Relaxed crystal structures

Ba2CoZr3F20 (P1), relaxed in r2SCAN:
{"group": "P1", "cell": {"a": 6.082, "b": 8.224, "c": 8.673, "alpha": 96.2, "beta": 106.76, "gamma": 68.68}, "sites": [["Ba", "1a", 0.9301, 0.1398, 0.25], ["Ba", "1a", 0.0839, 0.8516, 0.754], ["Co", "1a", 0.8556, 0.687, 0.105], ["Zr", "1a", 0.1571, 0.3149, 0.9057], ["Zr", "1a", 0.4723, 0.6876, 0.3929], ["Zr", "1a", 0.5351, 0.3052, 0.5983], ["F", "1a", 0.7187, 0.5898, 0.2499], ["F", "1a", 0.3062, 0.4079, 0.7555], ["F", "1a", 0.183, 0.6056, 0.2444], ["F", "1a", 0.8027, 0.4006, 0.7444], ["F", "1a", 0.7457, 0.7252, 0.563], ["F", "1a", 0.2489, 0.2759, 0.4377], ["F", "1a", 0.5728, 0.7105, 0.9562], ["F", "1a", 0.4729, 0.2742, 0.0692], ["F", "1a", 0.945, 0.4207, 0.0732], ["F", "1a", 0.0564, 0.5904, 0.9321], ["F", "1a", 0.6348, 0.4066, 0.4184], ["F", "1a", 0.3632, 0.5859, 0.5689], ["F", "1a", 0.1221, 0.1127, -0.0029], ["F", "1a", 0.8758, 0.8771, 1.0161], ["F", "1a", 0.7556, 0.0994, 0.5014], ["F", "1a", 0.2425, 0.8911, 0.4881], ["F", "1a", 0.7936, 0.8554, 0.2594], ["F", "1a", 0.2021, 0.1314, 0.7357], ["F", "1a", 0.3316, 0.8644, 0.2219], ["F", "1a", 0.6777, 0.1268, 0.7706]]}

Ba2CoZr3F20 (P1), relaxed in PBE0:
{"group": "P1", "cell": {"a": 6.092, "b": 8.325, "c": 8.741, "alpha": 96, "beta": 106.54, "gamma": 68.86}, "sites": [["Ba", "1a", 0.9301, 0.1398, 0.25], ["Ba", "1a", 0.0785, 0.8543, 0.749], ["Co", "1a", 0.8577, 0.6877, 0.1007], ["Zr", "1a", 0.1556, 0.3164, 0.9055], ["Zr", "1a", 0.4698, 0.6893, 0.3924], ["Zr", "1a", 0.5356, 0.3064, 0.5939], ["F", "1a", 0.7106, 0.5998, 0.2472], ["F", "1a", 0.3087, 0.3976, 0.7509], ["F", "1a", 0.1831, 0.6118, 0.2399], ["F", "1a", 0.8052, 0.395, 0.7432], ["F", "1a", 0.7408, 0.7284, 0.5586], ["F", "1a", 0.2532, 0.2723, 0.4373], ["F", "1a", 0.5776, 0.7155, 0.9553], ["F", "1a", 0.4722, 0.2712, 0.0642], ["F", "1a", 0.9447, 0.4317, 0.0737], ["F", "1a", 0.0602, 0.5869, 0.9259], ["F", "1a", 0.6321, 0.4124, 0.4162], ["F", "1a", 0.3656, 0.5817, 0.5678], ["F", "1a", 0.108, 0.1263, 0.0013], ["F", "1a", 0.8876, 0.8699, 1.0121], ["F", "1a", 0.7554, 0.1086, 0.4941], ["F", "1a", 0.2393, 0.8835, 0.4909], ["F", "1a", 0.795, 0.8566, 0.2489], ["F", "1a", 0.2057, 0.1269, 0.7462], ["F", "1a", 0.3336, 0.8731, 0.2328], ["F", "1a", 0.6772, 0.1235, 0.7576]]}

Ba2NiZr3F20 (P1), relaxed in r2SCAN:
{"group": "P1", "cell": {"a": 6.148, "b": 8.356, "c": 8.774, "alpha": 95.53, "beta": 108.95, "gamma": 69.61}, "sites": [["Ba", "1a", 0.9301, 0.1398, 0.25], ["Ba", "1a", 0.0888, 0.8522, 0.7412], ["Ni", "1a", 0.8094, 0.7178, 0.1123], ["Zr", "1a", 0.1674, 0.3471, 0.8978], ["Zr", "1a", 0.4553, 0.6885, 0.3788], ["Zr", "1a", 0.5512, 0.3025, 0.5841], ["F", "1a", 0.7094, 0.6008, 0.2274], ["F", "1a", 0.2862, 0.3645, 0.6946], ["F", "1a", 0.1276, 0.6249, 0.2424], ["F", "1a", 0.834, 0.3973, 0.7067], ["F", "1a", 0.7416, 0.7249, 0.538], ["F", "1a", 0.2978, 0.2458, 0.4065], ["F", "1a", 0.5132, 0.8003, 0.9826], ["F", "1a", 0.5071, 0.2739, 0.0435], ["F", "1a", 0.8603, 0.5398, -0.0191], ["F", "1a", 0.2101, 0.5752, 0.9067], ["F", "1a", 0.6037, 0.418, 0.3837], ["F", "1a", 0.3826, 0.5759, 0.5626], ["F", "1a", 0.0919, 0.2295, 0.0503], ["F", "1a", 0.894, 0.8422, 1.007], ["F", "1a", 0.7923, 0.1103, 0.5015], ["F", "1a", 0.2513, 0.8792, 0.4863], ["F", "1a", 0.7619, 0.8847, 0.2477], ["F", "1a", 0.2252, 0.1167, 0.7957], ["F", "1a", 0.3099, 0.8697, 0.2158], ["F", "1a", 0.7098, 0.1331, 0.7649]]}

Ba2Zr3ReF20 (P1), relaxed in r2SCAN:
{"group": "P1", "cell": {"a": 6.005, "b": 8.707, "c": 8.575, "alpha": 95.63, "beta": 105.59, "gamma": 67.69}, "sites": [["Ba", "1a", 0.9301, 0.1398, 0.25], ["Ba", "1a", 0.0637, 0.8776, 0.7445], ["Re", "1a", 0.8257, 0.7205, 0.1074], ["Zr", "1a", 0.1402, 0.2984, 0.9107], ["Zr", "1a", 0.4703, 0.6868, 0.4029], ["Zr", "1a", 0.5142, 0.3256, 0.604], ["F", "1a", 0.72, 0.5977, 0.2444], ["F", "1a", 0.2799, 0.4102, 0.7608], ["F", "1a", 0.1491, 0.6317, 0.2733], ["F", "1a", 0.8013, 0.404, 0.7301], ["F", "1a", 0.7481, 0.7274, 0.5593], ["F", "1a", 0.2332, 0.2941, 0.44], ["F", "1a", 0.5237, 0.765, 0.9389], ["F", "1a", 0.4523, 0.2792, 0.0742], ["F", "1a", 0.9022, 0.3626, 0.0537], ["F", "1a", 0.0139, 0.5696, 0.9545], ["F", "1a", 0.6078, 0.4237, 0.4108], ["F", "1a", 0.3586, 0.5957, 0.5851], ["F", "1a", 0.1753, 0.0821, 0.0014], ["F", "1a", 0.8895, 0.8802, 1.0012], ["F", "1a", 0.7385, 0.1279, 0.503], ["F", "1a", 0.2419, 0.8889, 0.4959], ["F", "1a", 0.7263, 0.8978, 0.2564], ["F", "1a", 0.1936, 0.1375, 0.7283], ["F", "1a", 0.3146, 0.8455, 0.2226], ["F", "1a", 0.679, 0.1564, 0.7815]]}

Ba2FeZr3F20 (P1), relaxed in r2SCAN:
{"group": "P1", "cell": {"a": 6.197, "b": 8.432, "c": 9.028, "alpha": 93.2, "beta": 108.98, "gamma": 70.77}, "sites": [["Ba", "1a", 0.9301, 0.1398, 0.25], ["Ba", "1a", 0.0557, 0.8241, 0.7182], ["Fe", "1a", 0.7593, 0.717, 0.0885], ["Zr", "1a", 0.187, 0.2979, 0.876], ["Zr", "1a", 0.4199, 0.6816, 0.3679], ["Zr", "1a", 0.5538, 0.2877, 0.5729], ["F", "1a", 0.6682, 0.6157, 0.2316], ["F", "1a", 0.2969, 0.3375, 0.685], ["F", "1a", 0.1223, 0.6174, 0.2408], ["F", "1a", 0.8331, 0.3744, 0.712], ["F", "1a", 0.7009, 0.7222, 0.5284], ["F", "1a", 0.2927, 0.2395, 0.4016], ["F", "1a", 0.4444, 0.7886, 0.9563], ["F", "1a", 0.5214, 0.2386, 0.0214], ["F", "1a", 0.8177, 0.5273, 0.0001], ["F", "1a", 0.1591, 0.5386, 0.8816], ["F", "1a", 0.6028, 0.4116, 0.3864], ["F", "1a", 0.3808, 0.5552, 0.5571], ["F", "1a", 0.0859, 0.2144, 0.0327], ["F", "1a", 0.8697, 0.8138, 0.9722], ["F", "1a", 0.7831, 0.1049, 0.4879], ["F", "1a", 0.2085, 0.8605, 0.4691], ["F", "1a", 0.7315, 0.8919, 0.2042], ["F", "1a", 0.2118, 0.0843, 0.7695], ["F", "1a", 0.2861, 0.8765, 0.2159], ["F", "1a", 0.7025, 0.1056, 0.7419]]}

Ba2Zr3RuF20 (P1), relaxed in r2SCAN:
{"group": "P1", "cell": {"a": 6.005, "b": 8.761, "c": 8.505, "alpha": 95.72, "beta": 105.34, "gamma": 67.04}, "sites": [["Ba", "1a", 0.9301, 0.1398, 0.25], ["Ba", "1a", 0.0598, 0.8801, 0.7437], ["Ru", "1a", 0.8254, 0.7251, 0.1111], ["Zr", "1a", 0.1331, 0.2982, 0.9106], ["Zr", "1a", 0.4751, 0.6862, 0.4022], ["Zr", "1a", 0.5084, 0.3284, 0.6031], ["F", "1a", 0.7331, 0.5952, 0.2475], ["F", "1a", 0.2723, 0.4125, 0.761], ["F", "1a", 0.1492, 0.6398, 0.2691], ["F", "1a", 0.7971, 0.4048, 0.7255], ["F", "1a", 0.7478, 0.7268, 0.5638], ["F", "1a", 0.2292, 0.2974, 0.4377], ["F", "1a", 0.533, 0.7666, 0.947], ["F", "1a", 0.4444, 0.2768, 0.0762], ["F", "1a", 0.883, 0.3573, 0.0451], ["F", "1a", 0.005, 0.5667, 0.9608], ["F", "1a", 0.6036, 0.4241, 0.4067], ["F", "1a", 0.3541, 0.5974, 0.5843], ["F", "1a", 0.177, 0.0797, 0.0009], ["F", "1a", 0.9029, 0.8767, 1.0082], ["F", "1a", 0.7347, 0.1288, 0.5015], ["F", "1a", 0.2413, 0.8887, 0.4957], ["F", "1a", 0.7364, 0.8942, 0.2636], ["F", "1a", 0.1913, 0.1382, 0.7261], ["F", "1a", 0.328, 0.8476, 0.2245], ["F", "1a", 0.6756, 0.159, 0.782]]}

Ba2CuZr3F20 (P1), relaxed in r2SCAN:
{"group": "P1", "cell": {"a": 5.866, "b": 8.387, "c": 8.777, "alpha": 98.31, "beta": 107.3, "gamma": 69.76}, "sites": [["Ba", "1a", 0.9301, 0.1398, 0.25], ["Ba", "1a", 0.1087, 0.8399, 0.7744], ["Cu", "1a", 0.85, 0.6292, 0.1005], ["Zr", "1a", 0.1693, 0.3051, 0.9055], ["Zr", "1a", 0.4456, 0.6906, 0.3962], ["Zr", "1a", 0.5348, 0.3158, 0.5934], ["F", "1a", 0.7101, 0.6041, 0.26], ["F", "1a", 0.3308, 0.4014, 0.7704], ["F", "1a", 0.1678, 0.5871, 0.2619], ["F", "1a", 0.8285, 0.407, 0.734], ["F", "1a", 0.7191, 0.7481, 0.5653], ["F", "1a", 0.2077, 0.3016, 0.4559], ["F", "1a", 0.5535, 0.6719, 0.9437], ["F", "1a", 0.473, 0.3065, 0.077], ["F", "1a", 0.9247, 0.3897, 0.0599], ["F", "1a", 0.0473, 0.5933, 0.9522], ["F", "1a", 0.6336, 0.4184, 0.4222], ["F", "1a", 0.3624, 0.5888, 0.5819], ["F", "1a", 0.18, 0.1001, 0.0065], ["F", "1a", 0.7553, 0.9673, 0.9612], ["F", "1a", 0.6846, 0.1174, 0.4582], ["F", "1a", 0.1933, 0.8839, 0.4845], ["F", "1a", 0.7884, 0.8599, 0.1554], ["F", "1a", 0.2201, 0.1238, 0.7358], ["F", "1a", 0.3105, 0.8574, 0.227], ["F", "1a", 0.7236, 0.1388, 0.7559]]}

Ba2Zr3MoF20 (P1), relaxed in r2SCAN:
{"group": "P1", "cell": {"a": 6.055, "b": 8.343, "c": 8.763, "alpha": 95.69, "beta": 106.42, "gamma": 68.57}, "sites": [["Ba", "1a", 0.9301, 0.1398, 0.25], ["Ba", "1a", 0.085, 0.857, 0.7545], ["Mo", "1a", 0.8572, 0.6852, 0.0993], ["Zr", "1a", 0.1579, 0.3127, 0.9006], ["Zr", "1a", 0.4753, 0.6937, 0.4006], ["Zr", "1a", 0.5344, 0.3116, 0.5949], ["F", "1a", 0.7147, 0.5998, 0.2479], ["F", "1a", 0.3009, 0.4072, 0.7501], ["F", "1a", 0.2057, 0.6037, 0.2527], ["F", "1a", 0.8019, 0.4033, 0.7464], ["F", "1a", 0.7581, 0.7248, 0.5623], ["F", "1a", 0.248, 0.2825, 0.436], ["F", "1a", 0.5372, 0.7322, 0.941], ["F", "1a", 0.4701, 0.2823, 0.0641], ["F", "1a", 0.9354, 0.422, 0.0677], ["F", "1a", 0.0502, 0.591, 0.9273], ["F", "1a", 0.6489, 0.415, 0.4261], ["F", "1a", 0.3638, 0.5887, 0.5701], ["F", "1a", 0.1288, 0.1165, -0.0018], ["F", "1a", 0.8762, 0.8827, 1.0066], ["F", "1a", 0.7526, 0.1095, 0.4972], ["F", "1a", 0.249, 0.8928, 0.4969], ["F", "1a", 0.793, 0.8661, 0.2543], ["F", "1a", 0.2009, 0.1341, 0.7343], ["F", "1a", 0.3312, 0.8712, 0.2326], ["F", "1a", 0.6778, 0.1345, 0.7651]]}

Ba2Zr3WF20 (P1), relaxed in r2SCAN:
{"group": "P1", "cell": {"a": 6.035, "b": 8.357, "c": 8.785, "alpha": 95.61, "beta": 106.33, "gamma": 68.61}, "sites": [["Ba", "1a", 0.9301, 0.1398, 0.25], ["Ba", "1a", 0.0845, 0.8584, 0.7548], ["W", "1a", 0.8575, 0.6858, 0.0996], ["Zr", "1a", 0.1577, 0.3134, 0.9003], ["Zr", "1a", 0.4758, 0.6945, 0.4017], ["Zr", "1a", 0.5339, 0.3132, 0.5948], ["F", "1a", 0.7155, 0.6009, 0.2485], ["F", "1a", 0.2998, 0.4083, 0.7497], ["F", "1a", 0.206, 0.6033, 0.2548], ["F", "1a", 0.8018, 0.4049, 0.7464], ["F", "1a", 0.7607, 0.7245, 0.5622], ["F", "1a", 0.2469, 0.2839, 0.4365], ["F", "1a", 0.5372, 0.7307, 0.9376], ["F", "1a", 0.4699, 0.2852, 0.0635], ["F", "1a", 0.9338, 0.423, 0.0669], ["F", "1a", 0.049, 0.5924, 0.927], ["F", "1a", 0.6498, 0.4163, 0.427], ["F", "1a", 0.363, 0.59, 0.5703], ["F", "1a", 0.1308, 0.1175, -0.0008], ["F", "1a", 0.8723, 0.8851, 1.0052], ["F", "1a", 0.7522, 0.1113, 0.4973], ["F", "1a", 0.2519, 0.8942, 0.4982], ["F", "1a", 0.7981, 0.8665, 0.2571], ["F", "1a", 0.2011, 0.1349, 0.735], ["F", "1a", 0.3304, 0.8703, 0.2325], ["F", "1a", 0.6781, 0.1367, 0.765]]}

Ba2Zr3VF20 (P1), relaxed in r2SCAN:
{"group": "P1", "cell": {"a": 6.103, "b": 8.255, "c": 8.651, "alpha": 96.4, "beta": 106.87, "gamma": 68.32}, "sites": [["Ba", "1a", 0.9301, 0.1398, 0.25], ["Ba", "1a", 0.0857, 0.8528, 0.7564], ["V", "1a", 0.8567, 0.6868, 0.1015], ["Zr", "1a", 0.157, 0.3166, 0.903], ["Zr", "1a", 0.4734, 0.6901, 0.3936], ["Zr", "1a", 0.5344, 0.307, 0.5956], ["F", "1a", 0.7138, 0.5951, 0.2465], ["F", "1a", 0.3034, 0.4093, 0.7533], ["F", "1a", 0.1925, 0.6079, 0.2423], ["F", "1a", 0.8003, 0.4009, 0.7472], ["F", "1a", 0.747, 0.7273, 0.5638], ["F", "1a", 0.2476, 0.279, 0.4348], ["F", "1a", 0.5682, 0.7189, 0.9521], ["F", "1a", 0.4705, 0.2776, 0.0684], ["F", "1a", 0.9454, 0.4307, 0.0757], ["F", "1a", 0.0462, 0.5934, 0.9287], ["F", "1a", 0.6418, 0.4082, 0.4206], ["F", "1a", 0.3644, 0.5863, 0.5686], ["F", "1a", 0.1188, 0.1196, -0.0029], ["F", "1a", 0.8833, 0.8761, 1.0168], ["F", "1a", 0.7524, 0.1007, 0.4973], ["F", "1a", 0.2378, 0.8906, 0.489], ["F", "1a", 0.7935, 0.8521, 0.2502], ["F", "1a", 0.2006, 0.1333, 0.7336], ["F", "1a", 0.3371, 0.8736, 0.2286], ["F", "1a", 0.6757, 0.1291, 0.7681]]}
